Relaxed crystal structures

Ag2BrCl (P3m1), relaxed in HSE06:
{"group": "P3m1", "cell": {"a": 4.389, "c": 7.071}, "sites": [["Ag", "1a", 0, 0, 0], ["Ag", "1b", "1/3", "2/3", 0.4787], ["Br", "1a", 0, 0, 0.6134], ["Cl", "1b", "1/3", "2/3", 0.1078]]}

AgCl (Fm-3m), relaxed in HSE06:
{"group": "Fm-3m", "cell": {"a": 5.606}, "sites": [["Ag", "4a", 0, 0, 0], ["Cl", "4b", 0.5, 0.5, 0.5]]}

AgCl2 (P2/c), relaxed in HSE06:
{"group": "P2/c", "cell": {"a": 6.481, "b": 4.28, "c": 13.181, "beta": 104.7}, "sites": [["Ag", "2a", 0, 0, 0], ["Ag", "2e", 0, 0.501, 0.25], ["Cl", "4g", 0.2138, 0.0547, 0.168], ["Cl", "4g", 0.7773, 0.6694, 0.0612]]}

Ag5Cl7 (P-1), relaxed in HSE06:
{"group": "P-1", "cell": {"a": 6.767, "b": 6.646, "c": 7.272, "alpha": 91.46, "beta": 107.49, "gamma": 99.99}, "sites": [["Ag", "1a", 0, 0, 0], ["Ag", "2i", 0.8552, 0.4314, 0.7012], ["Ag", "2i", 0.7111, 0.8576, 0.3848], ["Cl", "2i", 0.329, 0.9141, 0.2319], ["Cl", "2i", 0.1912, 0.3172, 0.9255], ["Cl", "2i", 0.9544, 0.2301, 0.3621], ["Cl", "1h", 0.5, 0.5, 0.5]]}

Ag5Cl7 (P1), relaxed in HSE06:
{"group": "P1", "cell": {"a": 7.858, "b": 10.565, "c": 4.055, "alpha": 101.71, "beta": 68.77, "gamma": 101.44}, "sites": [["Ag", "1a", 0, 0, 0], ["Ag", "1a", 0.4451, 0.822, 0.1293], ["Ag", "1a", 0.7575, 0.5722, 0.6133], ["Ag", "1a", 0.7416, 0.2538, -0.154], ["Ag", "1a", 0.2742, 0.4302, 0.4788], ["Cl", "1a", 0.0751, 0.1863, 0.3766], ["Cl", "1a", 0.9255, 0.8124, 0.633], ["Cl", "1a", 0.2992, 0.9522, 0.8195], ["Cl", "1a", 0.7, 0.0538, 0.1715], ["Cl", "1a", 0.4956, 0.6676, 0.5092], ["Cl", "1a", 0.4923, 0.3704, 0.8156], ["Cl", "1a", -0.0423, 0.487, -0.0894]]}

Ag2BrCl (R-3m), relaxed in HSE06:
{"group": "R-3m", "cell": {"a": 4.051, "c": 19.736}, "sites": [["Cl", "3a", 0, 0, 0], ["Br", "3b", 0, 0, 0.5], ["Ag", "6c", 0, 0, 0.253]]}

Ag5Cl7 (I4/mmm), relaxed in HSE06:
{"group": "I4/mmm", "cell": {"a": 8.694, "c": 8.302}, "sites": [["Ag", "2a", 0, 0, 0], ["Ag", "8j", 0.1916, 0.5, 0], ["Cl", "2b", 0, 0, 0.5], ["Cl", "4d", 0, 0.5, 0.25], ["Cl", "8h", 0.1912, 0.1912, 0]]}

Ag3Cl2 (F-43m), relaxed in HSE06:
{"group": "F-43m", "cell": {"a": 10.218}, "sites": [["Ag", "24f", 0.1976, 0, 0], ["Cl", "16e", 0.3718, 0.3718, 0.3718]]}

AgCl2 (P42/m), relaxed in HSE06:
{"group": "P4_2/m", "cell": {"a": 5.619, "c": 12.259}, "sites": [["Ag", "2c", 0, 0.5, 0], ["Ag", "2e", 0, 0, 0.25], ["Cl", "8k", 0.2213, 0.3106, 0.1324]]}

AgCl (Pm-3m), relaxed in HSE06:
{"group": "Pm-3m", "cell": {"a": 3.424}, "sites": [["Ag", "1a", 0, 0, 0], ["Cl", "1b", 0.5, 0.5, 0.5]]}

Ag5Cl7 (P-1), no spin, relaxed in HSE06:
{"group": "P-1", "cell": {"a": 6.949, "b": 10.909, "c": 4.046, "alpha": 88.05, "beta": 76.49, "gamma": 92.46}, "sites": [["Ag", "1a", 0, 0, 0], ["Ag", "2i", 0.2357, 0.7244, 0.371], ["Ag", "2i", 0.2654, 0.4244, 0.8703], ["Cl", "2i", 0.0729, 0.214, 0.9858], ["Cl", "2i", 0.2595, 0.9628, 0.2567], ["Cl", "2i", 0.4593, 0.6401, 0.7657], ["Cl", "1g", 0, 0.5, 0.5]]}
